Relaxed structures: Im-3m Ta(110) on Pna21 BiInO3(100)

6 cells of Ta(110) on 1 of BiInO3(100), with [1-1-1] along [010]; the film is strained by +3.1% and −1.5% in the plane and −0.9% along its normal. The learned potential PET-MAD placed the film on the substrate, for up to three pairs of terminations. DFT then relaxed up to 6 Å on each side of the interface, with the rest of the substrate held and the rest of the film rigid, and the same atoms of each slab alone.

The interface (Bi14In14O42Ta30), relaxed in r2SCAN+rVV10:
100
Lattice="5.6183 0 0 0 8.3225 0 0 0 44.8" pbc="T T F"
O 3.938 1.858 7.035
O 3.833 5.842 6.964
Bi 3.04 0.002 7.496
O 0.732 3.949 7.662
In 5.562 5.933 8.086
In 0.024 2.031 8.158
Bi 2.853 4.308 8.154
O 4.978 8.033 8.349
O 1.873 6.187 8.928
O 1.795 1.15 9.05
O 4.517 5.354 9.85
O 4.769 1.953 10.111
O 2.126 3.852 10.65
Bi 5.581 8.252 10.66
In 2.781 1.85 10.926
In 2.779 5.98 10.966
O 3.441 8.021 11.244
Bi 5.614 4.11 11.375
O 0.9 6.107 11.969
O 1.094 1.204 12.204
O 3.903 5.366 12.732
O 3.706 1.941 12.98
Bi 2.816 8.309 13.61
O 0.643 3.872 13.683
In 0.002 1.855 13.961
In 5.616 6.017 13.96
O 4.975 8.034 14.238
Bi 2.802 4.148 14.311
O 1.912 6.102 14.941
O 1.715 1.204 15.189
O 4.524 5.366 15.717
O 4.721 1.941 15.966
Bi 5.611 8.309 16.596
O 2.166 3.872 16.669
In 2.807 1.855 16.947
In 2.811 6.017 16.945
O 3.452 8.034 17.224
Bi 0.007 4.148 17.297
O 0.897 6.102 17.927
O 1.094 1.204 18.175
O 3.903 5.366 18.703
O 3.706 1.941 18.951
Bi 2.816 8.309 19.582
O 0.643 3.872 19.654
In 0.002 1.855 19.933
In 5.616 6.017 19.931
O 4.975 8.034 20.21
Bi 2.802 4.148 20.283
O 1.912 6.102 20.913
O 1.715 1.204 21.161
O 4.524 5.366 21.689
O 4.761 1.914 21.969
O 2.543 3.824 22.725
Bi 5.522 0.045 22.788
In 2.848 1.789 22.868
Bi 0.23 4.067 22.936
In 2.889 5.922 22.931
O 3.123 7.982 22.983
O 1.039 5.937 24.024
O 1.274 1.297 24.212
O 4.326 1.016 24.668
O 3.966 6.284 24.803
O 5.118 3.751 24.896
Bi 2.812 7.986 25.277
In 0.076 2.012 25.916
In 5.565 5.559 25.912
Bi 2.725 3.442 26.447
O 4.127 0.197 27.57
O 2.566 6.066 27.638
O 1.348 0.25 27.656
Ta 4.305 1.986 28.654
Ta 1.449 2.063 28.674
Ta 0.99 5.054 28.669
Ta 3.807 4.899 28.773
Ta 5.539 7.657 28.792
Ta 2.72 7.62 28.863
Ta 5.409 3.537 30.941
Ta 2.595 3.532 31.025
Ta 0.732 0.766 31.099
Ta 3.562 0.788 31.1
Ta 1.656 6.283 31.11
Ta 4.469 6.324 31.057
Ta 1.633 2.172 33.37
Ta 4.442 2.172 33.37
Ta 0.697 4.946 33.37
Ta 3.506 4.946 33.37
Ta 2.57 7.72 33.37
Ta 5.379 7.72 33.37
Ta 0.701 0.783 35.716
Ta 3.51 0.783 35.716
Ta 2.574 3.558 35.716
Ta 5.383 3.558 35.716
Ta 1.638 6.332 35.716
Ta 4.447 6.332 35.716
Ta 1.642 2.17 37.897
Ta 4.452 2.17 37.897
Ta 0.706 4.944 37.897
Ta 3.515 4.944 37.897
Ta 2.579 7.718 37.897
Ta 5.388 7.718 37.897

The strained slab of Im-3m Ta(110) alone (Ta30), relaxed in r2SCAN+rVV10:
30
Lattice="5.6183 0 0 0 8.3225 0 0 0 22.4" pbc="T T F"
Ta 1.639 2.043 6.675
Ta 4.449 2.044 6.675
Ta 0.703 4.818 6.675
Ta 3.512 4.818 6.675
Ta 2.576 7.591 6.675
Ta 5.385 7.592 6.675
Ta 0.703 0.656 8.885
Ta 3.512 0.656 8.885
Ta 2.575 3.431 8.885
Ta 5.385 3.431 8.885
Ta 1.639 6.205 8.885
Ta 4.448 6.205 8.885
Ta 1.638 2.044 11.201
Ta 4.447 2.044 11.201
Ta 0.702 4.818 11.201
Ta 3.511 4.818 11.201
Ta 2.575 7.592 11.201
Ta 5.384 7.592 11.201
Ta 0.706 0.656 13.546
Ta 3.515 0.656 13.546
Ta 2.579 3.43 13.546
Ta 5.388 3.43 13.546
Ta 1.642 6.204 13.546
Ta 4.452 6.204 13.546
Ta 1.647 2.042 15.728
Ta 4.457 2.042 15.728
Ta 0.711 4.816 15.728
Ta 3.52 4.816 15.728
Ta 2.584 7.59 15.728
Ta 5.393 7.59 15.728
